Relaxed structures: I4/mmm Y2BiO2(101) on Fm-3m Cu(111)

4 cells of Y2BiO2(101) on 19 of Cu(111), with [1-3-1] along [3-41]; the film is strained by +0.8% and −3.3% in the plane and +1.2% along its normal. The learned potential PET-MAD placed the film on the substrate, for up to three pairs of terminations. DFT then relaxed up to 6 Å on each side of the interface, with the rest of the substrate held and the rest of the film rigid, and the same atoms of each slab alone.

The interface (16 Bi, 114 Cu, 32 O and 32 Y atoms), relaxed in r2SCAN+rVV10:
194
Lattice="-2.5239 8.7432 0 -11.3577 -2.1858 0 0 0 40.32" pbc="T T F"
Cu -10.095 -1.462 7.155
Cu -11.357 0.724 7.155
Cu -8.833 0.724 7.155
Cu -6.309 0.724 7.155
Cu -3.785 0.724 7.155
Cu -1.261 0.724 7.155
Cu -12.619 2.91 7.155
Cu -10.095 2.909 7.155
Cu -7.571 2.91 7.155
Cu -5.047 2.91 7.155
Cu -2.523 2.91 7.155
Cu -11.357 5.095 7.155
Cu -8.833 5.095 7.155
Cu -6.309 5.095 7.155
Cu -3.785 5.095 7.155
Cu -10.095 7.281 7.155
Cu -7.571 7.281 7.155
Cu -5.047 7.281 7.155
Cu -2.523 7.281 7.155
Cu -11.358 -0.734 9.182
Cu -8.834 -0.734 9.182
Cu -6.31 -0.734 9.182
Cu -10.096 1.452 9.182
Cu -7.572 1.452 9.182
Cu -5.048 1.452 9.182
Cu -2.524 1.452 9.182
Cu -11.358 3.638 9.182
Cu -8.834 3.638 9.182
Cu -6.31 3.638 9.182
Cu -3.786 3.638 9.182
Cu -1.262 3.638 9.182
Cu -12.62 5.824 9.182
Cu -10.096 5.824 9.182
Cu -7.572 5.824 9.182
Cu -5.048 5.824 9.182
Cu -2.524 5.824 9.182
Cu -6.31 8.009 9.182
Cu -3.786 8.009 9.182
Cu -11.353 -2.184 11.215
Cu -10.091 0.002 11.215
Cu -7.567 0.002 11.215
Cu -5.043 0.002 11.215
Cu -2.519 0.002 11.215
Cu -11.353 2.188 11.215
Cu -8.829 2.188 11.215
Cu -6.305 2.188 11.215
Cu -3.781 2.188 11.215
Cu -1.257 2.188 11.215
Cu -12.615 4.374 11.215
Cu -10.091 4.374 11.215
Cu -7.567 4.374 11.215
Cu -5.043 4.374 11.215
Cu -2.519 4.374 11.215
Cu -11.353 6.559 11.215
Cu -8.829 6.56 11.215
Cu -6.305 6.56 11.215
Cu -3.781 6.559 11.215
Cu -2.526 7.29 13.246
Cu -7.564 -1.452 13.281
Cu -10.092 -1.443 13.266
Cu -11.352 0.733 13.295
Cu -8.826 0.742 13.264
Cu -6.309 0.727 13.274
Cu -3.78 0.739 13.25
Cu -1.242 0.747 13.262
Cu -12.617 2.927 13.258
Cu -10.093 2.905 13.263
Cu -7.556 2.918 13.258
Cu -5.029 2.922 13.262
Cu -2.527 2.94 13.268
Cu -11.339 5.109 13.254
Cu -8.817 5.097 13.259
Cu -6.307 5.116 13.27
Cu -3.79 5.11 13.281
Cu -7.571 7.3 13.269
Cu -5.049 7.295 13.268
Cu -8.838 -0.705 15.291
Cu -3.785 -0.701 15.32
Cu -7.56 1.467 15.33
Cu -5.045 1.45 15.291
Cu -2.513 1.474 15.259
Cu -11.339 3.638 15.296
Cu -8.833 3.605 15.283
Cu -6.275 3.65 15.284
Cu -1.275 3.661 15.303
Cu -12.622 5.809 15.25
Cu -10.038 5.806 15.305
Cu -5.064 5.835 15.342
Cu -2.519 5.837 15.313
Cu -7.579 5.87 15.308
Cu -3.779 8.022 15.285
Cu -11.326 -0.733 15.376
Cu -6.298 -0.745 15.368
Cu -10.067 1.427 15.365
Cu -3.802 3.684 15.36
Cu -7.567 4.391 17.184
Cu -11.339 6.532 17.163
Cu -7.611 -0.057 17.315
Cu -2.471 0.065 17.299
Cu -11.37 2.116 17.293
Cu -3.775 2.21 17.273
Cu -1.259 2.192 17.311
Cu -6.272 2.258 17.327
Cu -12.559 4.361 17.321
Cu -6.349 6.579 17.35
Cu -3.818 6.56 17.311
Cu -5.074 0.054 17.4
Cu -8.812 2.184 17.437
Cu -10.063 4.37 17.36
Cu -2.538 4.386 17.4
Cu -13.857 6.508 17.37
Cu -10.1 -0.08 17.6
Cu -5.075 4.412 17.557
Cu -8.844 6.541 17.612
Bi -3.506 -0.528 19.627
Bi -7.093 1.241 19.612
Bi -10.557 3.006 19.669
Bi -2.501 6.694 19.698
O -8.995 6.314 19.84
O -10.03 -0.737 19.891
O -5.5 4.547 19.9
O -2.117 2.905 20.015
Y -7.672 4.586 20.03
Y -11.166 6.332 19.98
Y -0.804 1.222 20.193
Y -4.251 2.802 20.204
Y -4.974 5.828 21.649
Y -8.458 7.499 21.645
Y -9.429 0.421 21.683
Y -1.535 4.193 21.692
O -8.136 -1.393 21.877
O -7.178 5.689 21.88
O -11.599 0.228 21.961
O -3.719 4.042 21.95
Bi -3.252 0.406 22.847
Bi -6.662 2.023 22.865
Bi -10.037 3.627 22.903
Bi -2.229 7.491 22.879
O -9.643 -0.12 23.828
O -1.763 3.701 23.843
O -5.226 5.361 23.814
O -8.696 6.999 23.8
Y -11.836 -0.27 24.111
Y -3.951 3.567 24.108
Y -7.405 5.224 24.068
Y -10.879 6.852 24.063
Y -5.512 -0.343 25.395
Y -8.982 1.297 25.395
Y -12.453 2.936 25.395
Y -4.566 6.761 25.395
O -7.7 -0.478 25.691
O -11.17 1.161 25.691
O -3.283 4.986 25.691
O -6.753 6.626 25.691
Bi -2.781 1.272 26.626
Bi -6.251 2.911 26.626
Bi -9.722 4.55 26.626
Bi -13.192 6.189 26.626
O -5.754 -0.798 27.559
O -9.224 0.841 27.559
O -12.694 2.481 27.559
O -4.807 6.306 27.559
Y -7.941 -0.934 27.857
Y -11.412 0.705 27.857
Y -3.524 4.53 27.857
Y -6.995 6.17 27.857
Y -5.063 0.692 29.037
Y -8.533 2.331 29.037
Y -12.003 3.971 29.037
Y -4.116 7.796 29.037
O -7.248 0.549 29.425
O -10.719 2.188 29.425
O -2.832 6.013 29.425
O -6.302 7.653 29.425
Bi -10.213 -1.481 30.623
Bi -2.325 2.344 30.623
Bi -5.796 3.983 30.623
Bi -9.266 5.623 30.623
O -5.296 0.209 31.284
O -8.766 1.848 31.284
O -12.237 3.488 31.284
O -4.349 7.313 31.284
Y -7.47 0.097 31.544
Y -10.94 1.736 31.544
Y -3.053 5.561 31.544
Y -6.523 7.2 31.544
Y -1.198 -0.091 32.768
Y -4.668 1.548 32.768
Y -8.139 3.188 32.768
Y -11.609 4.827 32.768
O -3.338 -0.121 33.219
O -6.808 1.518 33.219
O -10.279 3.158 33.219
O -2.392 6.983 33.219

The strained slab of I4/mmm Y2BiO2(101) alone (16 Bi, 32 O and 32 Y atoms), relaxed in r2SCAN+rVV10:
80
Lattice="-2.5239 8.7432 0 -11.3577 -2.1858 0 0 0 26.88" pbc="T T F"
Bi -3.463 -0.223 6.731
Bi -6.923 1.41 6.732
Bi -10.392 3.046 6.731
Bi -2.515 6.878 6.729
O -9.939 -0.76 6.807
O -2.051 3.07 6.804
O -5.524 4.71 6.804
O -8.995 6.344 6.807
Y -0.714 1.399 7.015
Y -4.184 3.042 7.013
Y -7.656 4.675 7.018
Y -11.128 6.311 7.02
Y -9.387 0.451 8.563
Y -1.499 4.28 8.561
Y -4.972 5.919 8.562
Y -8.443 7.554 8.563
O -8.122 -1.377 8.834
O -11.592 0.264 8.832
O -3.704 4.091 8.831
O -7.174 5.728 8.834
Bi -3.164 0.417 9.754
Bi -6.626 2.051 9.756
Bi -10.102 3.693 9.755
Bi -2.22 7.522 9.752
O -9.634 -0.077 10.73
O -1.747 3.75 10.729
O -5.217 5.388 10.73
O -8.688 7.026 10.731
Y -11.82 -0.217 10.979
Y -3.933 3.608 10.978
Y -7.403 5.246 10.98
Y -10.875 6.885 10.981
Y -5.505 -0.316 12.302
Y -8.975 1.323 12.302
Y -12.446 2.963 12.302
Y -4.559 6.788 12.302
O -7.693 -0.452 12.598
O -11.163 1.188 12.598
O -3.276 5.013 12.598
O -6.746 6.652 12.598
Bi -2.774 1.298 13.533
Bi -6.244 2.938 13.533
Bi -9.715 4.577 13.533
Bi -13.185 6.216 13.533
O -5.747 -0.771 14.467
O -9.217 0.868 14.467
O -12.687 2.507 14.467
O -4.8 6.333 14.467
Y -7.934 -0.907 14.764
Y -11.405 0.732 14.764
Y -3.517 4.557 14.764
Y -6.988 6.197 14.764
Y -5.056 0.719 15.944
Y -8.526 2.358 15.944
Y -11.996 3.997 15.944
Y -4.109 7.823 15.944
O -7.241 0.576 16.332
O -10.712 2.215 16.332
O -2.825 6.04 16.332
O -6.295 7.68 16.332
Bi -10.205 -1.454 17.53
Bi -2.318 2.371 17.53
Bi -5.788 4.01 17.53
Bi -9.259 5.649 17.53
O -5.289 0.236 18.191
O -8.759 1.875 18.191
O -12.23 3.514 18.191
O -4.342 7.34 18.191
Y -7.462 0.123 18.451
Y -10.933 1.763 18.451
Y -3.046 5.588 18.451
Y -6.516 7.227 18.451
Y -1.191 -0.064 19.675
Y -4.661 1.575 19.675
Y -8.132 3.214 19.675
Y -11.602 4.854 19.675
O -3.331 -0.094 20.126
O -6.801 1.545 20.126
O -10.272 3.185 20.126
O -2.384 7.01 20.126

The interface (16 Bi, 114 Cu, 32 O and 32 Y atoms), relaxed in r2SCAN+rVV10:
194
Lattice="-2.5239 8.7432 0 -11.3577 -2.1858 0 0 0 40.32" pbc="T T F"
Cu -10.095 -1.462 7.436
Cu -11.357 0.724 7.436
Cu -8.833 0.724 7.436
Cu -6.309 0.724 7.436
Cu -3.785 0.724 7.436
Cu -1.261 0.724 7.436
Cu -12.619 2.91 7.436
Cu -10.095 2.909 7.436
Cu -7.571 2.91 7.436
Cu -5.047 2.91 7.436
Cu -2.523 2.91 7.436
Cu -11.357 5.095 7.436
Cu -8.833 5.095 7.436
Cu -6.309 5.095 7.436
Cu -3.785 5.095 7.436
Cu -10.095 7.281 7.436
Cu -7.571 7.281 7.436
Cu -5.047 7.281 7.436
Cu -2.523 7.281 7.436
Cu -11.358 -0.734 9.464
Cu -8.834 -0.734 9.464
Cu -6.31 -0.734 9.464
Cu -10.096 1.452 9.464
Cu -7.572 1.452 9.464
Cu -5.048 1.452 9.464
Cu -2.524 1.452 9.464
Cu -11.358 3.638 9.464
Cu -8.834 3.638 9.464
Cu -6.31 3.638 9.464
Cu -3.786 3.638 9.464
Cu -1.262 3.638 9.464
Cu -12.62 5.824 9.464
Cu -10.096 5.824 9.464
Cu -7.572 5.824 9.464
Cu -5.048 5.824 9.464
Cu -2.524 5.824 9.464
Cu -6.31 8.009 9.464
Cu -3.786 8.009 9.464
Cu -11.353 -2.184 11.496
Cu -10.091 0.002 11.496
Cu -7.567 0.002 11.496
Cu -5.043 0.002 11.496
Cu -2.519 0.002 11.496
Cu -11.353 2.188 11.496
Cu -8.829 2.188 11.496
Cu -6.305 2.188 11.496
Cu -3.781 2.188 11.496
Cu -1.257 2.188 11.496
Cu -12.615 4.374 11.496
Cu -10.091 4.374 11.496
Cu -7.567 4.374 11.496
Cu -5.043 4.374 11.496
Cu -2.519 4.374 11.496
Cu -11.353 6.559 11.496
Cu -8.829 6.56 11.496
Cu -6.305 6.56 11.496
Cu -3.781 6.559 11.496
Cu -10.08 -1.439 13.541
Cu -7.558 -1.441 13.545
Cu -6.308 0.739 13.539
Cu -3.763 0.743 13.545
Cu -1.239 0.744 13.525
Cu -11.348 0.752 13.545
Cu -10.073 2.931 13.542
Cu -7.538 2.933 13.546
Cu -2.514 2.929 13.548
Cu -11.325 5.113 13.523
Cu -2.501 7.299 13.544
Cu -8.831 0.743 13.552
Cu -12.625 2.917 13.551
Cu -5.038 2.943 13.552
Cu -8.816 5.123 13.55
Cu -6.295 5.111 13.562
Cu -3.781 5.126 13.556
Cu -7.568 7.303 13.555
Cu -5.056 7.283 13.551
Cu -5.056 1.466 15.534
Cu -11.374 3.639 15.536
Cu -3.808 8.002 15.523
Cu -11.331 -0.686 15.564
Cu -8.81 -0.713 15.603
Cu -6.296 -0.692 15.616
Cu -3.791 -0.709 15.605
Cu -10.081 1.506 15.602
Cu -7.581 1.474 15.579
Cu -2.455 1.456 15.575
Cu -1.246 3.638 15.636
Cu -8.782 3.658 15.567
Cu -3.765 3.683 15.581
Cu -12.543 5.828 15.553
Cu -10.068 5.874 15.594
Cu -7.545 5.856 15.601
Cu -2.516 5.861 15.613
Cu -6.279 3.684 15.662
Cu -5.033 5.823 15.671
Cu -3.769 2.148 17.435
Cu -2.52 8.696 17.388
Cu -10.12 4.342 17.45
Cu -2.509 -0.029 17.647
Cu -10.063 0.05 17.584
Cu -6.314 2.162 17.577
Cu -2.469 4.395 17.634
Cu -8.802 6.621 17.615
Cu -5.007 0.019 17.75
Cu -7.526 0.054 17.668
Cu -11.315 2.228 17.683
Cu -8.811 2.196 17.74
Cu -1.211 2.181 17.74
Cu -12.606 4.362 17.703
Cu -7.606 4.424 17.666
Cu -11.351 6.594 17.701
Cu -6.254 6.59 17.67
Cu -3.742 6.581 17.722
Cu -4.972 4.356 17.782
O -7.933 5.215 19.639
O -1.084 1.952 19.727
O -4.56 3.609 19.679
O -11.415 6.885 19.696
Y -11.054 -1.902 20.06
Y -3.233 1.874 20.137
Y -10.097 5.174 20.09
Y -6.69 3.465 20.21
Y -8.176 -0.283 21.125
Y -11.696 1.337 21.131
Y -3.808 5.146 21.136
Y -7.227 6.801 21.117
O -10.34 -0.353 21.438
O -9.38 6.733 21.444
O -2.5 3.428 21.472
O -5.962 5.058 21.495
Bi -5.442 1.24 22.349
Bi -9.13 3.022 22.34
Bi -12.469 4.581 22.285
Bi -4.329 8.263 22.32
O -8.395 -0.695 23.3
O -11.889 0.923 23.313
O -3.995 4.74 23.329
O -7.441 6.41 23.311
Y -10.579 -0.824 23.649
Y -2.712 2.983 23.682
Y -6.176 4.623 23.692
Y -9.624 6.279 23.653
Y -7.73 0.728 24.93
Y -11.2 2.367 24.93
Y -3.313 6.192 24.93
Y -6.784 7.832 24.93
O -6.447 -1.047 25.226
O -9.918 0.592 25.226
O -2.03 4.418 25.226
O -5.501 6.057 25.226
Bi -1.528 0.703 26.161
Bi -4.999 2.342 26.161
Bi -8.469 3.982 26.161
Bi -11.94 5.621 26.161
O -7.972 0.273 27.094
O -11.442 1.912 27.094
O -3.555 5.737 27.094
O -7.025 7.377 27.094
Y -10.159 0.137 27.392
Y -2.272 3.962 27.392
Y -5.742 5.601 27.392
Y -9.213 7.241 27.392
Y -3.838 0.065 28.655
Y -7.308 1.704 28.655
Y -10.779 3.343 28.655
Y -2.891 7.168 28.655
O -6.022 -0.077 28.958
O -9.493 1.562 28.958
O -1.605 5.387 28.958
O -5.076 7.027 28.958
Bi -1.138 1.615 29.951
Bi -4.609 3.255 29.951
Bi -8.079 4.894 29.951
Bi -11.55 6.534 29.951
O -4.057 -0.399 30.846
O -7.527 1.24 30.846
O -10.998 2.88 30.846
O -3.11 6.705 30.846
Y -6.26 -0.582 31.118
Y -9.73 1.057 31.118
Y -1.843 4.882 31.118
Y -5.313 6.522 31.118
Y -3.569 0.672 32.646
Y -7.04 2.312 32.646
Y -10.51 3.951 32.646
Y -2.623 7.776 32.646
O -5.709 0.626 32.875
O -9.18 2.265 32.875
O -12.65 3.905 32.875
O -4.763 7.73 32.875
Bi -8.716 -1.535 32.977
Bi -0.829 2.29 32.977
Bi -4.299 3.929 32.977
Bi -7.77 5.569 32.977

The strained slab of I4/mmm Y2BiO2(101) alone (16 Bi, 32 O and 32 Y atoms), relaxed in r2SCAN+rVV10:
80
Lattice="-2.5239 8.7432 0 -11.3577 -2.1858 0 0 0 26.88" pbc="T T F"
O -8.832 -1.666 6.767
O -0.945 2.161 6.766
O -4.42 3.796 6.767
O -7.89 5.433 6.768
Y -10.975 -1.698 7.233
Y -3.088 2.124 7.235
Y -6.561 3.76 7.24
Y -10.031 5.402 7.239
Y -8.18 -0.245 8.458
Y -11.653 1.394 8.457
Y -3.767 5.218 8.456
Y -7.237 6.857 8.456
O -10.353 -0.359 8.714
O -2.466 3.466 8.714
O -5.938 5.104 8.715
O -9.409 6.743 8.716
Bi -1.987 -0.34 9.247
Bi -5.444 1.293 9.254
Bi -8.932 2.94 9.257
Bi -12.416 4.586 9.253
O -8.418 -0.733 10.564
O -11.889 0.905 10.564
O -4.001 4.733 10.565
O -7.471 6.372 10.565
Y -10.605 -0.871 10.931
Y -2.719 2.955 10.931
Y -6.189 4.592 10.932
Y -9.659 6.232 10.932
Y -7.719 0.755 12.113
Y -11.189 2.394 12.113
Y -3.302 6.22 12.113
Y -6.772 7.859 12.113
O -6.436 -1.02 12.409
O -9.906 0.62 12.409
O -2.019 4.445 12.409
O -5.489 6.084 12.409
Bi -1.517 0.73 13.344
Bi -4.988 2.369 13.344
Bi -8.458 4.009 13.344
Bi -11.928 5.648 13.344
O -7.96 0.3 14.278
O -11.431 1.939 14.278
O -3.543 5.764 14.278
O -7.014 7.404 14.278
Y -10.148 0.164 14.575
Y -2.261 3.989 14.575
Y -5.731 5.628 14.575
Y -9.201 7.268 14.575
Y -3.826 0.092 15.839
Y -7.297 1.731 15.839
Y -10.767 3.37 15.839
Y -2.88 7.196 15.839
O -6.011 -0.05 16.142
O -9.481 1.589 16.142
O -1.594 5.414 16.142
O -5.064 7.054 16.142
Bi -1.127 1.643 17.134
Bi -4.598 3.282 17.134
Bi -8.068 4.921 17.134
Bi -11.538 6.561 17.134
O -4.045 -0.372 18.029
O -7.516 1.268 18.029
O -10.986 2.907 18.029
O -3.099 6.732 18.029
Y -6.248 -0.555 18.302
Y -9.719 1.084 18.302
Y -1.831 4.909 18.302
Y -5.302 6.549 18.302
Y -3.558 0.699 19.829
Y -7.029 2.339 19.829
Y -10.499 3.978 19.829
Y -2.612 7.803 19.829
O -5.698 0.653 20.058
O -9.168 2.292 20.058
O -12.638 3.932 20.058
O -4.751 7.757 20.058
Bi -8.705 -1.508 20.16
Bi -0.818 2.317 20.16
Bi -4.288 3.956 20.16
Bi -7.758 5.596 20.16

The interface (16 Bi, 114 Cu, 32 O and 32 Y atoms), relaxed in r2SCAN+rVV10:
194
Lattice="-2.5239 8.7432 0 -11.3577 -2.1858 0 0 0 40.32" pbc="T T F"
Cu -10.095 -1.462 7.203
Cu -11.357 0.724 7.203
Cu -8.833 0.724 7.203
Cu -6.309 0.724 7.203
Cu -3.785 0.724 7.203
Cu -1.261 0.724 7.203
Cu -12.619 2.91 7.203
Cu -10.095 2.909 7.203
Cu -7.571 2.91 7.203
Cu -5.047 2.91 7.203
Cu -2.523 2.91 7.203
Cu -11.357 5.095 7.203
Cu -8.833 5.095 7.203
Cu -6.309 5.095 7.203
Cu -3.785 5.095 7.203
Cu -10.095 7.281 7.203
Cu -7.571 7.281 7.203
Cu -5.047 7.281 7.203
Cu -2.523 7.281 7.203
Cu -11.358 -0.734 9.23
Cu -8.834 -0.734 9.23
Cu -6.31 -0.734 9.23
Cu -10.096 1.452 9.23
Cu -7.572 1.452 9.23
Cu -5.048 1.452 9.23
Cu -2.524 1.452 9.23
Cu -11.358 3.638 9.23
Cu -8.834 3.638 9.23
Cu -6.31 3.638 9.23
Cu -3.786 3.638 9.23
Cu -1.262 3.638 9.23
Cu -12.62 5.824 9.23
Cu -10.096 5.824 9.23
Cu -7.572 5.824 9.23
Cu -5.048 5.824 9.23
Cu -2.524 5.824 9.23
Cu -6.31 8.009 9.23
Cu -3.786 8.009 9.23
Cu -11.353 -2.184 11.263
Cu -10.091 0.002 11.263
Cu -7.567 0.002 11.263
Cu -5.043 0.002 11.263
Cu -2.519 0.002 11.263
Cu -11.353 2.188 11.263
Cu -8.829 2.188 11.263
Cu -6.305 2.188 11.263
Cu -3.781 2.188 11.263
Cu -1.257 2.188 11.263
Cu -12.615 4.374 11.263
Cu -10.091 4.374 11.263
Cu -7.567 4.374 11.263
Cu -5.043 4.374 11.263
Cu -2.519 4.374 11.263
Cu -11.353 6.559 11.263
Cu -8.829 6.56 11.263
Cu -6.305 6.56 11.263
Cu -3.781 6.559 11.263
Cu -10.064 -1.456 13.29
Cu -7.549 -1.449 13.3
Cu -11.336 0.746 13.305
Cu -3.797 0.726 13.313
Cu -1.249 0.729 13.305
Cu -8.826 0.751 13.314
Cu -6.308 0.753 13.333
Cu -12.613 2.944 13.312
Cu -10.089 2.939 13.335
Cu -7.573 2.914 13.316
Cu -5.022 2.908 13.322
Cu -2.488 2.91 13.294
Cu -11.354 5.103 13.298
Cu -8.802 5.092 13.308
Cu -6.277 5.088 13.296
Cu -3.767 5.101 13.308
Cu -7.56 7.287 13.314
Cu -5.047 7.307 13.315
Cu -2.532 7.293 13.314
Cu -11.305 -0.748 15.275
Cu -8.789 -0.699 15.325
Cu -6.285 -0.69 15.34
Cu -2.543 1.417 15.314
Cu -6.316 3.585 15.321
Cu -3.69 3.61 15.315
Cu -1.213 3.718 15.322
Cu -12.634 5.812 15.328
Cu -10.074 5.79 15.269
Cu -7.485 5.79 15.326
Cu -5.007 5.881 15.319
Cu -3.8 -0.727 15.408
Cu -5.031 1.448 15.431
Cu -10.086 1.5 15.382
Cu -7.585 1.464 15.428
Cu -8.812 3.632 15.423
Cu -11.351 3.665 15.411
Cu -2.535 5.848 15.4
Cu -3.779 8.021 15.405
Cu -1.234 2.201 17.122
Cu -5.005 4.351 17.115
Cu -11.311 6.531 17.219
Cu -8.802 6.515 17.166
Cu -10.092 0.017 17.32
Cu -11.334 -2.146 17.424
Cu -2.5 0.049 17.437
Cu -12.603 4.432 17.438
Cu -6.281 6.51 17.448
Cu -7.556 -0.067 17.474
Cu -6.279 2.139 17.483
Cu -3.757 2.193 17.471
Cu -7.501 4.317 17.456
Cu -10.052 4.36 17.451
Cu -2.494 4.381 17.462
Cu -5.031 -0.065 17.557
Cu -11.353 2.189 17.55
Cu -8.823 2.156 17.554
Cu -3.789 6.551 17.55
Y -9.395 -1.331 19.834
Y -1.529 2.321 19.78
Y -4.941 4.176 19.754
Y -8.386 6.027 19.816
Bi -1.925 5.792 19.904
Bi -5.455 7.644 19.85
Bi -6.75 0.774 19.977
O -3.674 2.441 20.046
O -7.095 4.319 19.993
O -11.502 -1.478 20.129
Bi -10.049 2.112 20.142
O -10.497 5.837 20.1
O -1.727 2.016 21.947
O -5.134 3.828 21.904
O -8.553 5.526 21.938
O -9.57 -1.773 21.977
Y -3.931 1.964 22.148
Y -7.335 3.696 22.083
Y -0.407 0.234 22.211
Y -10.742 5.237 22.155
Y -8.927 -0.343 23.523
Y -1.05 3.446 23.504
Y -4.484 5.17 23.546
Y -7.936 6.851 23.573
O -11.106 -0.487 23.766
O -3.229 3.365 23.751
O -6.66 5.061 23.761
O -10.119 6.675 23.774
Bi -6.378 1.396 24.578
Bi -9.627 2.881 24.563
Bi -12.937 4.42 24.635
Bi -2.715 -0.36 24.687
O -9.152 -0.826 25.644
O -1.265 2.999 25.644
O -4.735 4.639 25.644
O -8.206 6.278 25.644
Y -11.34 -0.962 25.941
Y -3.453 2.863 25.941
Y -6.923 4.503 25.941
Y -10.393 6.142 25.941
Y -8.501 0.59 27.228
Y -11.971 2.229 27.228
Y -4.084 6.054 27.228
Y -7.554 7.694 27.228
O -7.218 -1.185 27.524
O -10.688 0.454 27.524
O -2.801 4.28 27.524
O -6.271 5.919 27.524
Bi -2.299 0.565 28.459
Bi -5.77 2.204 28.459
Bi -9.24 3.844 28.459
Bi -12.71 5.483 28.459
O -8.724 0.126 29.41
O -12.194 1.765 29.41
O -4.307 5.59 29.41
O -7.778 7.229 29.41
Y -10.935 -0.072 29.632
Y -3.048 3.753 29.632
Y -6.518 5.392 29.632
Y -9.988 7.032 29.632
Y -4.656 -0.22 31.124
Y -8.126 1.419 31.124
Y -11.597 3.058 31.124
Y -3.709 6.884 31.124
O -6.839 -0.36 31.298
O -10.309 1.279 31.298
O -2.422 5.104 31.298
O -5.892 6.744 31.298
Bi -1.956 1.314 32.003
Bi -5.427 2.953 32.003
Bi -8.897 4.593 32.003
Bi -12.368 6.232 32.003
Y -7.167 -1.056 33.246
Y -10.637 0.583 33.246
Y -2.75 4.408 33.246
Y -6.22 6.047 33.246
O -8.487 0.637 33.292
O -11.958 2.276 33.292
O -4.07 6.101 33.292
O -7.541 7.741 33.292

The strained slab of I4/mmm Y2BiO2(101) alone (16 Bi, 32 O and 32 Y atoms), relaxed in r2SCAN+rVV10:
80
Lattice="-2.5239 8.7432 0 -11.3577 -2.1858 0 0 0 26.88" pbc="T T F"
O -11.308 -0.944 6.723
O -3.412 2.903 6.726
O -6.858 4.578 6.725
O -10.336 6.173 6.724
Y -9.155 -0.899 6.771
Y -1.262 2.945 6.781
Y -4.704 4.622 6.794
Y -8.185 6.262 6.787
Bi -6.572 0.608 7.994
Bi -9.911 2.163 8.006
Bi -2.003 5.978 8.018
Bi -5.554 7.667 8.068
O -9.487 -1.604 8.723
O -1.599 2.228 8.725
O -5.056 3.889 8.727
O -8.529 5.535 8.725
Y -0.312 0.451 8.863
Y -3.781 2.104 8.861
Y -7.234 3.769 8.861
Y -10.706 5.385 8.867
Y -8.86 -0.25 10.392
Y -12.327 1.387 10.394
Y -4.43 5.227 10.401
Y -7.903 6.869 10.404
O -11.071 -0.455 10.607
O -3.18 3.375 10.608
O -6.645 5.031 10.613
O -10.117 6.664 10.608
Bi -2.641 -0.291 11.753
Bi -6.128 1.361 11.768
Bi -9.591 2.993 11.762
Bi -13.044 4.62 11.751
O -9.116 -0.802 12.49
O -1.228 3.023 12.49
O -4.699 4.662 12.49
O -8.169 6.302 12.49
Y -11.303 -0.938 12.788
Y -3.416 2.887 12.788
Y -6.887 4.526 12.788
Y -10.357 6.165 12.788
Y -8.464 0.613 14.074
Y -11.935 2.253 14.074
Y -4.047 6.078 14.074
Y -7.518 7.717 14.074
O -7.181 -1.161 14.37
O -10.652 0.478 14.37
O -2.765 4.303 14.37
O -6.235 5.942 14.37
Bi -2.263 0.588 15.305
Bi -5.733 2.228 15.305
Bi -9.204 3.867 15.305
Bi -12.674 5.506 15.305
O -8.688 0.149 16.256
O -12.158 1.789 16.256
O -4.271 5.614 16.256
O -7.741 7.253 16.256
Y -10.898 -0.049 16.478
Y -3.011 3.776 16.478
Y -6.481 5.416 16.478
Y -9.952 7.055 16.478
Y -4.619 -0.196 17.97
Y -8.09 1.443 17.97
Y -11.56 3.082 17.97
Y -3.673 6.907 17.97
O -6.802 -0.336 18.144
O -10.273 1.303 18.144
O -2.385 5.128 18.144
O -5.856 6.767 18.144
Bi -1.92 1.338 18.849
Bi -5.39 2.977 18.849
Bi -8.861 4.616 18.849
Bi -12.331 6.256 18.849
Y -7.13 -1.033 20.092
Y -10.601 0.606 20.092
O -8.451 0.66 20.139
O -11.921 2.3 20.139
Y -2.713 4.432 20.092
Y -6.184 6.071 20.092
O -4.034 6.125 20.139
O -7.504 7.764 20.139
